Relaxed structures from a DFT study of these cases:
- interstitial Ca in Al2Ca (Fd-3m)
- interstitial Al in Al2Ca (Fd-3m)
- Ca vacancy in Al2Ca (Fd-3m)
- Al vacancy in Al2Ca (Fd-3m)
- Ca on Al's site in Al2Ca (Fd-3m)
- Al on Ca's site in Al2Ca (Fd-3m)

They can include metastable forms and reference structures, such as a clean host or a free molecule. Learned potentials proposed many of the starting structures, and made any amorphous part.

A periodic cell (Al128Ca63), relaxed in r2SCAN:
191
Lattice="0 -15.9674 0 -15.9674 0 0 0 0 -15.9674" pbc="T T T"
Al -10.997 -14.972 -14.972
Al -8.987 -12.975 -14.969
Al -14.972 -10.997 -14.972
Al -6.987 -10.979 -14.969
Al -12.975 -8.987 -14.969
Al -4.989 -8.981 -14.969
Al -10.979 -6.987 -14.969
Al -2.992 -6.981 -14.969
Al -8.981 -4.989 -14.969
Al -0.996 -4.971 -14.972
Al -6.981 -2.992 -14.969
Al -4.971 -0.996 -14.972
Al -3.007 -14.95 -14.95
Al -1.017 -12.961 -14.95
Al -14.95 -3.007 -14.95
Al -12.961 -1.017 -14.95
Ca -14.071 -14.071 -14.071
Ca -1.896 -1.896 -14.071
Ca -6.001 -13.967 -13.967
Ca -9.983 -9.983 -13.973
Ca -2 -9.967 -13.967
Ca -13.967 -6.001 -13.967
Ca -5.985 -5.985 -13.973
Ca -9.967 -2 -13.967
Al -8.987 -14.969 -12.975
Al -1.017 -14.95 -12.961
Al -10.996 -12.984 -12.984
Al -3.008 -12.96 -12.96
Al -12.984 -10.996 -12.984
Al -4.996 -10.971 -12.968
Al -14.969 -8.987 -12.975
Al -6.987 -8.98 -12.974
Al -8.98 -6.987 -12.974
Al -0.999 -6.981 -12.975
Al -10.971 -4.996 -12.968
Al -2.983 -4.972 -12.984
Al -12.96 -3.008 -12.96
Al -4.972 -2.983 -12.984
Al -14.95 -1.017 -12.961
Al -6.981 -0.999 -12.975
Ca -7.99 -11.975 -11.975
Ca -0.002 -11.982 -11.982
Ca -11.975 -7.99 -11.975
Ca -3.993 -7.977 -11.975
Ca -7.977 -3.993 -11.975
Ca 0.002 -3.986 -11.982
Ca -11.982 -0.002 -11.982
Ca -3.986 0.002 -11.982
Al -14.972 -14.972 -10.997
Al -6.987 -14.969 -10.979
Al -12.984 -12.984 -10.996
Al -4.996 -12.968 -10.971
Al -10.984 -10.984 -10.984
Al -2.999 -10.971 -10.971
Al -8.983 -8.983 -10.98
Al -0.998 -8.981 -10.979
Al -14.969 -6.987 -10.979
Al -6.984 -6.984 -10.98
Al -12.968 -4.996 -10.971
Al -4.984 -4.984 -10.984
Al -10.971 -2.999 -10.971
Al -2.983 -2.983 -10.996
Al -8.981 -0.998 -10.979
Al -0.996 -0.996 -10.997
Ca -9.983 -13.973 -9.983
Ca -2 -13.967 -9.967
Ca -13.973 -9.983 -9.983
Ca -5.99 -9.977 -9.977
Ca -9.977 -5.99 -9.977
Ca -1.994 -5.985 -9.983
Ca -13.967 -2 -9.967
Ca -5.985 -1.994 -9.983
Al -12.975 -14.969 -8.987
Al -4.989 -14.969 -8.981
Al -14.969 -12.975 -8.987
Al -6.987 -12.974 -8.98
Al -8.983 -10.98 -8.983
Al -0.998 -10.979 -8.981
Al -10.98 -8.983 -8.983
Al -2.994 -8.98 -8.98
Al -12.974 -6.987 -8.98
Al -4.988 -6.984 -8.983
Al -14.969 -4.989 -8.981
Al -6.984 -4.988 -8.983
Al -8.98 -2.994 -8.98
Al -0.999 -2.992 -8.987
Al -10.979 -0.998 -8.981
Al -2.992 -0.999 -8.987
Ca -11.975 -11.975 -7.99
Ca -3.993 -11.975 -7.977
Ca -7.984 -7.984 -7.984
Ca 0 -7.984 -7.984
Ca -11.975 -3.993 -7.977
Ca -3.993 -3.993 -7.99
Ca -7.984 0 -7.984
Ca 0 0 -7.984
Al -10.979 -14.969 -6.987
Al -2.992 -14.969 -6.981
Al -8.98 -12.974 -6.987
Al -0.999 -12.975 -6.981
Al -14.969 -10.979 -6.987
Al -6.984 -10.98 -6.984
Al -12.974 -8.98 -6.987
Al -4.988 -8.983 -6.984
Al -10.98 -6.984 -6.984
Al -2.994 -6.987 -6.987
Al -8.983 -4.988 -6.984
Al -0.998 -4.989 -6.987
Al -14.969 -2.992 -6.981
Al -6.987 -2.994 -6.987
Al -12.975 -0.999 -6.981
Al -4.989 -0.998 -6.987
Ca -13.967 -13.967 -6.001
Ca -5.985 -13.973 -5.985
Ca -9.977 -9.977 -5.99
Ca -1.994 -9.983 -5.985
Ca -13.973 -5.985 -5.985
Ca -5.99 -5.99 -5.99
Ca -9.983 -1.994 -5.985
Ca -2 -2 -6.001
Al -8.981 -14.969 -4.989
Al -0.996 -14.972 -4.971
Al -10.971 -12.968 -4.996
Al -2.983 -12.984 -4.972
Al -12.968 -10.971 -4.996
Al -4.984 -10.984 -4.984
Al -14.969 -8.981 -4.989
Al -6.984 -8.983 -4.988
Al -8.983 -6.984 -4.988
Al -0.998 -6.987 -4.989
Al -10.984 -4.984 -4.984
Al -2.999 -4.996 -4.996
Al -12.984 -2.983 -4.972
Al -4.996 -2.999 -4.996
Al -14.972 -0.996 -4.971
Al -6.987 -0.998 -4.989
Ca -7.977 -11.975 -3.993
Ca 0.002 -11.982 -3.986
Ca -11.975 -7.977 -3.993
Ca -3.993 -7.99 -3.993
Ca -7.99 -3.993 -3.993
Ca -0.002 -3.986 -3.986
Ca -11.982 0.002 -3.986
Ca -3.986 -0.002 -3.986
Al -6.981 -14.969 -2.992
Al -14.95 -14.95 -3.007
Al -12.96 -12.96 -3.008
Al -4.972 -12.984 -2.983
Al -10.971 -10.971 -2.999
Al -2.983 -10.996 -2.983
Al -8.98 -8.98 -2.994
Al -0.999 -8.987 -2.992
Al -14.969 -6.981 -2.992
Al -6.987 -6.987 -2.994
Al -12.984 -4.972 -2.983
Al -4.996 -4.996 -2.999
Al -10.996 -2.983 -2.983
Al -3.008 -3.008 -3.008
Al -8.987 -0.999 -2.992
Al -1.017 -1.017 -3.007
Ca -9.967 -13.967 -2
Ca -13.967 -9.967 -2
Ca -5.985 -9.983 -1.994
Ca -9.983 -5.985 -1.994
Ca -2 -6.001 -2
Ca -6.001 -2 -2
Ca -1.896 -14.071 -1.896
Ca -14.071 -1.896 -1.896
Al -4.971 -14.972 -0.996
Al -12.961 -14.95 -1.017
Al -14.95 -12.961 -1.017
Al -6.981 -12.975 -0.999
Al -8.981 -10.979 -0.998
Al -0.996 -10.997 -0.996
Al -10.979 -8.981 -0.998
Al -2.992 -8.987 -0.999
Al -12.975 -6.981 -0.999
Al -4.989 -6.987 -0.998
Al -14.972 -4.971 -0.996
Al -6.987 -4.989 -0.998
Al -8.987 -2.992 -0.999
Al -1.017 -3.007 -1.017
Al -10.997 -0.996 -0.996
Al -3.007 -1.017 -1.017
Ca -11.982 -11.982 -0.002
Ca -3.986 -11.982 0.002
Ca -7.984 -7.984 0
Ca 0 -7.984 0
Ca -11.982 -3.986 0.002
Ca -3.986 -3.986 -0.002
Ca -7.984 0 0

A periodic cell (Al127Ca64), relaxed in r2SCAN:
191
Lattice="0 -15.9674 0 -15.9674 0 0 0 0 -15.9674" pbc="T T T"
Ca -7.981 -15.965 -15.965
Ca -11.976 -11.976 -15.96
Ca -15.965 -7.981 -15.965
Al -10.988 -14.963 -14.963
Al -2.996 -14.971 -14.971
Al -8.978 -12.969 -14.962
Al -1.005 -12.975 -14.973
Al -14.963 -10.988 -14.963
Al -6.99 -10.978 -14.965
Al -12.969 -8.978 -14.962
Al -4.989 -8.982 -14.969
Al -10.978 -6.99 -14.965
Al -2.994 -6.987 -14.968
Al -8.982 -4.989 -14.969
Al -0.999 -4.99 -14.969
Al -14.971 -2.996 -14.971
Al -6.987 -2.994 -14.968
Al -12.975 -1.005 -14.973
Al -4.99 -0.999 -14.969
Ca -14.005 -14.005 -14.005
Ca -5.987 -13.973 -13.973
Ca -9.98 -9.98 -13.982
Ca -1.995 -9.981 -13.968
Ca -13.973 -5.987 -13.973
Ca -5.99 -5.99 -13.974
Ca -9.981 -1.995 -13.968
Ca -1.999 -1.999 -13.97
Al -8.978 -14.962 -12.969
Al -1.005 -14.973 -12.975
Al -11.025 -12.997 -12.997
Al -2.994 -12.974 -12.974
Al -12.997 -11.025 -12.997
Al -4.99 -10.979 -12.974
Al -14.962 -8.978 -12.969
Al -6.993 -8.986 -12.977
Al -8.986 -6.993 -12.977
Al -0.999 -6.987 -12.973
Al -10.979 -4.99 -12.974
Al -2.995 -4.995 -12.972
Al -12.974 -2.994 -12.974
Al -4.995 -2.995 -12.972
Al -14.973 -1.005 -12.975
Al -6.987 -0.999 -12.973
Ca -11.976 -15.96 -11.976
Ca -15.96 -11.976 -11.976
Ca -7.973 -11.975 -11.975
Ca -11.975 -7.973 -11.975
Ca -3.993 -7.987 -11.974
Ca -7.987 -3.993 -11.974
Ca 0 -3.993 -11.975
Ca -3.993 0 -11.975
Al -14.963 -14.963 -10.988
Al -6.99 -14.965 -10.978
Al -12.997 -12.997 -11.025
Al -4.99 -12.974 -10.979
Al -2.994 -10.978 -10.978
Al -0.998 -8.981 -10.976
Al -14.965 -6.99 -10.978
Al -6.993 -6.993 -10.968
Al -12.974 -4.99 -10.979
Al -4.993 -4.993 -10.977
Al -10.978 -2.994 -10.978
Al -2.994 -2.994 -10.978
Al -8.981 -0.998 -10.976
Al -0.995 -0.995 -10.978
Al -8.958 -8.958 -10.93
Ca -9.98 -13.982 -9.98
Ca -1.995 -13.968 -9.981
Ca -13.982 -9.98 -9.98
Ca -5.996 -9.98 -9.98
Ca -9.98 -5.996 -9.98
Ca -1.994 -5.988 -9.98
Ca -13.968 -1.995 -9.981
Ca -5.988 -1.994 -9.98
Al -12.969 -14.962 -8.978
Al -4.989 -14.969 -8.982
Al -14.962 -12.969 -8.978
Al -6.993 -12.977 -8.986
Al -0.998 -10.976 -8.981
Al -8.958 -10.93 -8.958
Al -10.93 -8.958 -8.958
Al -2.993 -8.981 -8.981
Al -12.977 -6.993 -8.986
Al -4.983 -6.982 -8.98
Al -14.969 -4.989 -8.982
Al -6.982 -4.983 -8.98
Al -8.981 -2.993 -8.981
Al -0.993 -2.993 -8.984
Al -10.976 -0.998 -8.981
Al -2.993 -0.993 -8.984
Ca -15.965 -15.965 -7.981
Ca -11.975 -11.975 -7.973
Ca -3.993 -11.974 -7.987
Ca -7.95 -7.95 -7.95
Ca -0.001 -7.982 -7.982
Ca -11.974 -3.993 -7.987
Ca -3.989 -3.989 -7.985
Ca -7.982 -0.001 -7.982
Al -10.978 -14.965 -6.99
Al -2.994 -14.968 -6.987
Al -8.986 -12.977 -6.993
Al -0.999 -12.973 -6.987
Al -14.965 -10.978 -6.99
Al -6.993 -10.968 -6.993
Al -12.977 -8.986 -6.993
Al -4.983 -8.98 -6.982
Al -10.968 -6.993 -6.993
Al -2.991 -6.984 -6.984
Al -8.98 -4.983 -6.982
Al -0.998 -4.988 -6.986
Al -14.968 -2.994 -6.987
Al -6.984 -2.991 -6.984
Al -12.973 -0.999 -6.987
Al -4.988 -0.998 -6.986
Ca -13.973 -13.973 -5.987
Ca -5.99 -13.974 -5.99
Ca -9.98 -9.98 -5.996
Ca -1.994 -9.98 -5.988
Ca -13.974 -5.99 -5.99
Ca -5.981 -5.981 -5.981
Ca -9.98 -1.994 -5.988
Ca -1.995 -1.995 -5.987
Al -8.982 -14.969 -4.989
Al -0.999 -14.969 -4.99
Al -10.979 -12.974 -4.99
Al -2.995 -12.972 -4.995
Al -12.974 -10.979 -4.99
Al -4.993 -10.977 -4.993
Al -14.969 -8.982 -4.989
Al -6.982 -8.98 -4.983
Al -8.98 -6.982 -4.983
Al -0.998 -6.986 -4.988
Al -10.977 -4.993 -4.993
Al -2.993 -4.989 -4.989
Al -12.972 -2.995 -4.995
Al -4.989 -2.993 -4.989
Al -14.969 -0.999 -4.99
Al -6.986 -0.998 -4.988
Ca -7.987 -11.974 -3.993
Ca 0 -11.975 -3.993
Ca -11.974 -7.987 -3.993
Ca -3.989 -7.985 -3.989
Ca -7.985 -3.989 -3.989
Ca 0 -3.993 -3.993
Ca -11.975 0 -3.993
Ca -3.993 0 -3.993
Al -14.971 -14.971 -2.996
Al -6.987 -14.968 -2.994
Al -12.974 -12.974 -2.994
Al -4.995 -12.972 -2.995
Al -10.978 -10.978 -2.994
Al -2.994 -10.978 -2.994
Al -8.981 -8.981 -2.993
Al -0.993 -8.984 -2.993
Al -14.968 -6.987 -2.994
Al -6.984 -6.984 -2.991
Al -12.972 -4.995 -2.995
Al -4.989 -4.989 -2.993
Al -10.978 -2.994 -2.994
Al -2.994 -2.994 -2.994
Al -8.984 -0.993 -2.993
Al -0.999 -0.999 -2.995
Ca -9.981 -13.968 -1.995
Ca -1.999 -13.97 -1.999
Ca -13.968 -9.981 -1.995
Ca -5.988 -9.98 -1.994
Ca -9.98 -5.988 -1.994
Ca -1.995 -5.987 -1.995
Ca -13.97 -1.999 -1.999
Ca -5.987 -1.995 -1.995
Al -12.975 -14.973 -1.005
Al -4.99 -14.969 -0.999
Al -14.973 -12.975 -1.005
Al -6.987 -12.973 -0.999
Al -8.981 -10.976 -0.998
Al -0.995 -10.978 -0.995
Al -10.976 -8.981 -0.998
Al -2.993 -8.984 -0.993
Al -12.973 -6.987 -0.999
Al -4.988 -6.986 -0.998
Al -14.969 -4.99 -0.999
Al -6.986 -4.988 -0.998
Al -8.984 -2.993 -0.993
Al -0.999 -2.995 -0.999
Al -10.978 -0.995 -0.995
Al -2.995 -0.999 -0.999
Ca -3.993 -11.975 0
Ca -7.982 -7.982 -0.001
Ca -11.975 -3.993 0
Ca -3.993 -3.993 0
Ca -0.007 -0.007 -0.007

A periodic cell (Al127Ca65), relaxed in r2SCAN:
192
Lattice="0 -15.9674 0 -15.9674 0 0 0 0 -15.9674" pbc="T T T"
Al -10.977 -14.973 -14.973
Al -2.988 -14.972 -14.972
Al -8.945 -12.984 -14.994
Al -1.004 -12.973 -14.975
Al -14.973 -10.977 -14.973
Al -6.972 -10.978 -14.983
Al -4.979 -8.976 -14.98
Al -12.984 -8.945 -14.994
Al -10.978 -6.972 -14.983
Al -2.994 -6.98 -14.975
Al -8.976 -4.979 -14.98
Al -1.003 -4.982 -14.972
Al -14.972 -2.988 -14.972
Al -6.98 -2.994 -14.975
Al -12.973 -1.004 -14.975
Al -4.982 -1.003 -14.972
Ca -9.947 -9.947 -14.068
Ca -14.001 -14.001 -14.001
Ca -5.967 -13.985 -13.985
Ca -1.997 -9.977 -13.973
Ca -13.985 -5.967 -13.985
Ca -5.979 -5.979 -13.985
Ca -9.977 -1.997 -13.973
Ca -1.998 -1.998 -13.971
Al -10.986 -13.067 -13.067
Al -13.067 -10.986 -13.067
Al -8.945 -14.994 -12.984
Al -1.004 -14.975 -12.973
Al -2.988 -12.976 -12.976
Al -4.973 -10.978 -12.984
Al -6.961 -8.971 -13.01
Al -14.994 -8.945 -12.984
Al -8.971 -6.961 -13.01
Al -1.008 -6.975 -12.979
Al -10.978 -4.973 -12.984
Al -2.996 -4.991 -12.976
Al -12.976 -2.988 -12.976
Al -4.991 -2.996 -12.976
Al -14.975 -1.004 -12.973
Al -6.975 -1.008 -12.979
Ca -7.888 -12.009 -12.009
Ca -0.009 -11.973 -11.973
Ca -3.99 -7.982 -11.978
Ca -12.009 -7.888 -12.009
Ca -7.982 -3.99 -11.978
Ca -0.005 -3.987 -11.975
Ca -11.973 -0.009 -11.973
Ca -3.987 -0.005 -11.975
Al -14.973 -14.973 -10.977
Al -6.972 -14.983 -10.978
Al -13.067 -13.067 -10.986
Al -4.973 -12.984 -10.978
Ca -10.978 -10.978 -10.978
Al -2.994 -10.978 -10.978
Al -1.015 -8.971 -10.977
Al -8.888 -8.888 -10.969
Al -14.983 -6.972 -10.978
Al -6.982 -6.982 -10.978
Al -12.984 -4.973 -10.978
Al -4.983 -4.983 -10.978
Al -10.978 -2.994 -10.978
Al -2.994 -2.994 -10.978
Al -8.971 -1.015 -10.977
Al -1.004 -1.004 -10.977
Ca -1.997 -13.973 -9.977
Ca -5.979 -9.982 -9.982
Ca -9.982 -5.979 -9.982
Ca -2.001 -5.982 -9.98
Ca -13.973 -1.997 -9.977
Ca -5.982 -2.001 -9.98
Ca -9.947 -14.068 -9.947
Ca -14.068 -9.947 -9.947
Al -4.979 -14.98 -8.976
Al -6.961 -13.01 -8.971
Al -1.015 -10.977 -8.971
Al -3 -8.98 -8.98
Al -13.01 -6.961 -8.971
Al -4.984 -6.98 -8.982
Al -14.98 -4.979 -8.976
Al -6.98 -4.984 -8.982
Al -8.98 -3 -8.98
Al -0.997 -2.992 -8.979
Al -10.977 -1.015 -8.971
Al -2.992 -0.997 -8.979
Al -12.984 -14.994 -8.945
Al -14.994 -12.984 -8.945
Al -8.888 -10.969 -8.888
Al -10.969 -8.888 -8.888
Ca -3.99 -11.978 -7.982
Ca -7.955 -7.955 -7.955
Ca -0.02 -7.97 -7.97
Ca -11.978 -3.99 -7.982
Ca -3.99 -3.99 -7.984
Ca -7.97 -0.02 -7.97
Ca -0.008 -0.008 -7.97
Ca -12.009 -12.009 -7.888
Al -10.978 -14.983 -6.972
Al -2.994 -14.975 -6.98
Al -8.971 -13.01 -6.961
Al -1.008 -12.979 -6.975
Al -14.983 -10.978 -6.972
Al -6.982 -10.978 -6.982
Al -13.01 -8.971 -6.961
Al -4.984 -8.982 -6.98
Al -10.978 -6.982 -6.982
Al -3 -6.983 -6.983
Al -8.982 -4.984 -6.98
Al -1.006 -4.985 -6.983
Al -14.975 -2.994 -6.98
Al -6.983 -3 -6.983
Al -12.979 -1.008 -6.975
Al -4.985 -1.006 -6.983
Ca -13.985 -13.985 -5.967
Ca -5.979 -13.985 -5.979
Ca -9.982 -9.982 -5.979
Ca -2.001 -9.98 -5.982
Ca -13.985 -5.979 -5.979
Ca -5.983 -5.983 -5.983
Ca -9.98 -2.001 -5.982
Ca -1.998 -1.998 -5.982
Al -8.976 -14.98 -4.979
Al -1.003 -14.972 -4.982
Al -10.978 -12.984 -4.973
Al -2.996 -12.976 -4.991
Al -12.984 -10.978 -4.973
Al -4.983 -10.978 -4.983
Al -14.98 -8.976 -4.979
Al -6.98 -8.982 -4.984
Al -8.982 -6.98 -4.984
Al -1.006 -6.983 -4.985
Al -10.978 -4.983 -4.983
Al -2.996 -4.989 -4.989
Al -12.976 -2.996 -4.991
Al -4.989 -2.996 -4.989
Al -14.972 -1.003 -4.982
Al -6.983 -1.006 -4.985
Ca -7.982 -11.978 -3.99
Ca -0.005 -11.975 -3.987
Ca -11.978 -7.982 -3.99
Ca -3.99 -7.984 -3.99
Ca -7.984 -3.99 -3.99
Ca -0.006 -3.99 -3.99
Ca -11.975 -0.005 -3.987
Ca -3.99 -0.006 -3.99
Al -14.972 -14.972 -2.988
Al -6.98 -14.975 -2.994
Al -12.976 -12.976 -2.988
Al -4.991 -12.976 -2.996
Al -10.978 -10.978 -2.994
Al -2.994 -10.978 -2.994
Al -8.98 -8.98 -3
Al -0.997 -8.979 -2.992
Al -14.975 -6.98 -2.994
Al -6.983 -6.983 -3
Al -12.976 -4.991 -2.996
Al -4.989 -4.989 -2.996
Al -10.978 -2.994 -2.994
Al -2.994 -2.994 -2.994
Al -8.979 -0.997 -2.992
Al -0.999 -0.999 -2.992
Ca -9.977 -13.973 -1.997
Ca -1.998 -13.971 -1.998
Ca -13.973 -9.977 -1.997
Ca -5.982 -9.98 -2.001
Ca -9.98 -5.982 -2.001
Ca -1.998 -5.982 -1.998
Ca -13.971 -1.998 -1.998
Ca -5.982 -1.998 -1.998
Al -12.973 -14.975 -1.004
Al -4.982 -14.972 -1.003
Al -14.975 -12.973 -1.004
Al -6.975 -12.979 -1.008
Al -8.971 -10.977 -1.015
Al -1.004 -10.977 -1.004
Al -10.977 -8.971 -1.015
Al -2.992 -8.979 -0.997
Al -12.979 -6.975 -1.008
Al -4.985 -6.983 -1.006
Al -14.972 -4.982 -1.003
Al -6.983 -4.985 -1.006
Al -8.979 -2.992 -0.997
Al -0.999 -2.992 -0.999
Al -10.977 -1.004 -1.004
Al -2.992 -0.999 -0.999
Ca -11.973 -11.973 -0.009
Ca -3.987 -11.975 -0.005
Ca -7.97 -7.97 -0.02
Ca -0.008 -7.97 -0.008
Ca -11.975 -3.987 -0.005
Ca -3.99 -3.99 -0.006
Ca -7.97 -0.008 -0.008
Ca -0.005 -0.005 -0.005

A periodic cell (Al129Ca63), relaxed in r2SCAN:
192
Lattice="0 -15.9674 0 -15.9674 0 0 0 0 -15.9674" pbc="T T T"
Ca -3.979 -11.989 -15.964
Ca -11.989 -3.979 -15.964
Al -10.996 -14.974 -14.974
Al -2.968 -14.976 -14.976
Al -8.989 -12.975 -14.972
Al -0.992 -12.999 -14.976
Al -14.974 -10.996 -14.974
Al -6.987 -10.979 -14.97
Al -12.975 -8.989 -14.972
Al -4.988 -8.981 -14.97
Al -10.979 -6.987 -14.97
Al -2.992 -6.978 -14.972
Al -8.981 -4.988 -14.97
Al -0.993 -4.971 -14.974
Al -14.976 -2.968 -14.976
Al -6.978 -2.992 -14.972
Al -12.999 -0.992 -14.976
Al -4.971 -0.993 -14.974
Ca -14.027 -14.027 -14.027
Ca -5.998 -13.969 -13.969
Ca -9.983 -9.983 -13.974
Ca -1.998 -9.969 -13.969
Ca -13.969 -5.998 -13.969
Ca -5.985 -5.985 -13.974
Ca -9.969 -1.998 -13.969
Ca -1.941 -1.941 -14.027
Al -8.989 -14.972 -12.975
Al -0.992 -14.976 -12.999
Al -10.989 -12.981 -12.981
Al -2.993 -12.975 -12.975
Al -12.981 -10.989 -12.981
Al -4.993 -10.974 -12.977
Al -14.972 -8.989 -12.975
Al -6.984 -8.983 -12.971
Al -8.983 -6.984 -12.971
Al -0.995 -6.978 -12.975
Al -10.974 -4.993 -12.977
Al -2.987 -4.978 -12.981
Al -12.975 -2.993 -12.975
Al -4.978 -2.987 -12.981
Al -14.976 -0.992 -12.999
Al -6.978 -0.995 -12.975
Ca -3.979 -15.964 -11.989
Ca -7.989 -11.976 -11.976
Ca -0.003 -11.989 -11.989
Ca -11.976 -7.989 -11.976
Ca -3.991 -7.979 -11.976
Ca -15.964 -3.979 -11.989
Ca -7.979 -3.991 -11.976
Ca -11.989 -0.003 -11.989
Al -14.974 -14.974 -10.996
Al -6.987 -14.97 -10.979
Al -12.981 -12.981 -10.989
Al -4.993 -12.977 -10.974
Al -10.982 -10.982 -10.982
Al -2.99 -10.974 -10.974
Al -8.983 -8.983 -10.979
Al -0.998 -8.981 -10.979
Al -14.97 -6.987 -10.979
Al -6.984 -6.984 -10.979
Al -12.977 -4.993 -10.974
Al -4.986 -4.986 -10.982
Al -10.974 -2.99 -10.974
Al -2.987 -2.987 -10.989
Al -8.981 -0.998 -10.979
Al -0.993 -0.993 -10.996
Ca -9.983 -13.974 -9.983
Ca -1.998 -13.969 -9.969
Ca -13.974 -9.983 -9.983
Ca -5.989 -9.979 -9.979
Ca -9.979 -5.989 -9.979
Ca -1.993 -5.985 -9.983
Ca -13.969 -1.998 -9.969
Ca -5.985 -1.993 -9.983
Al -12.975 -14.972 -8.989
Al -4.988 -14.97 -8.981
Al -14.972 -12.975 -8.989
Al -6.984 -12.971 -8.983
Al -8.983 -10.979 -8.983
Al -0.998 -10.979 -8.981
Al -10.979 -8.983 -8.983
Al -2.997 -8.983 -8.983
Al -12.971 -6.984 -8.983
Al -4.988 -6.984 -8.983
Al -14.97 -4.988 -8.981
Al -6.984 -4.988 -8.983
Al -8.983 -2.997 -8.983
Al -0.995 -2.992 -8.989
Al -10.979 -0.998 -8.981
Al -2.992 -0.995 -8.989
Ca -11.976 -11.976 -7.989
Ca -3.991 -11.976 -7.979
Ca -7.984 -7.984 -7.984
Ca 0 -7.984 -7.984
Ca -11.976 -3.991 -7.979
Ca -3.991 -3.991 -7.989
Ca -7.984 0 -7.984
Ca 0 0 -7.984
Al -10.979 -14.97 -6.987
Al -2.992 -14.972 -6.978
Al -8.983 -12.971 -6.984
Al -0.995 -12.975 -6.978
Al -14.97 -10.979 -6.987
Al -6.984 -10.979 -6.984
Al -12.971 -8.983 -6.984
Al -4.988 -8.983 -6.984
Al -10.979 -6.984 -6.984
Al -2.997 -6.984 -6.984
Al -8.983 -4.988 -6.984
Al -0.998 -4.988 -6.987
Al -14.972 -2.992 -6.978
Al -6.984 -2.997 -6.984
Al -12.975 -0.995 -6.978
Al -4.988 -0.998 -6.987
Ca -13.969 -13.969 -5.998
Ca -5.985 -13.974 -5.985
Ca -9.979 -9.979 -5.989
Ca -1.993 -9.983 -5.985
Ca -13.974 -5.985 -5.985
Ca -5.989 -5.989 -5.989
Ca -9.983 -1.993 -5.985
Ca -1.998 -1.998 -5.998
Al -8.981 -14.97 -4.988
Al -0.993 -14.974 -4.971
Al -10.974 -12.977 -4.993
Al -2.987 -12.981 -4.978
Al -12.977 -10.974 -4.993
Al -4.986 -10.982 -4.986
Al -14.97 -8.981 -4.988
Al -6.984 -8.983 -4.988
Al -8.983 -6.984 -4.988
Al -0.998 -6.987 -4.988
Al -10.982 -4.986 -4.986
Al -2.99 -4.993 -4.993
Al -12.981 -2.987 -4.978
Al -4.993 -2.99 -4.993
Al -14.974 -0.993 -4.971
Al -6.987 -0.998 -4.988
Ca -11.989 -15.964 -3.979
Ca -15.964 -11.989 -3.979
Ca -7.979 -11.976 -3.991
Ca -11.976 -7.979 -3.991
Ca -3.991 -7.989 -3.991
Ca -7.989 -3.991 -3.991
Ca -0.003 -3.979 -3.979
Ca -3.979 -0.003 -3.979
Al -14.976 -14.976 -2.968
Al -6.978 -14.972 -2.992
Al -12.975 -12.975 -2.993
Al -4.978 -12.981 -2.987
Al -10.974 -10.974 -2.99
Al -2.987 -10.989 -2.987
Al -8.983 -8.983 -2.997
Al -0.995 -8.989 -2.992
Al -14.972 -6.978 -2.992
Al -6.984 -6.984 -2.997
Al -12.981 -4.978 -2.987
Al -4.993 -4.993 -2.99
Al -10.989 -2.987 -2.987
Al -2.993 -2.993 -2.993
Al -8.989 -0.995 -2.992
Al -0.992 -0.992 -2.968
Ca -9.969 -13.969 -1.998
Ca -13.969 -9.969 -1.998
Ca -5.985 -9.983 -1.993
Ca -9.983 -5.985 -1.993
Ca -1.998 -5.998 -1.998
Ca -5.998 -1.998 -1.998
Ca -1.941 -14.027 -1.941
Ca -14.027 -1.941 -1.941
Al -12.999 -14.976 -0.992
Al -4.971 -14.974 -0.993
Al -14.976 -12.999 -0.992
Al -6.978 -12.975 -0.995
Al -8.981 -10.979 -0.998
Al -0.993 -10.996 -0.993
Al -10.979 -8.981 -0.998
Al -2.992 -8.989 -0.995
Al -12.975 -6.978 -0.995
Al -4.988 -6.987 -0.998
Al -14.974 -4.971 -0.993
Al -6.987 -4.988 -0.998
Al -8.989 -2.992 -0.995
Al -0.992 -2.968 -0.992
Al -10.996 -0.993 -0.993
Al -2.968 -0.992 -0.992
Ca -11.989 -11.989 -0.003
Ca -7.984 -7.984 0
Ca 0 -7.984 0
Ca -3.979 -3.979 -0.003
Ca -7.984 0 0
Al 0 0 0
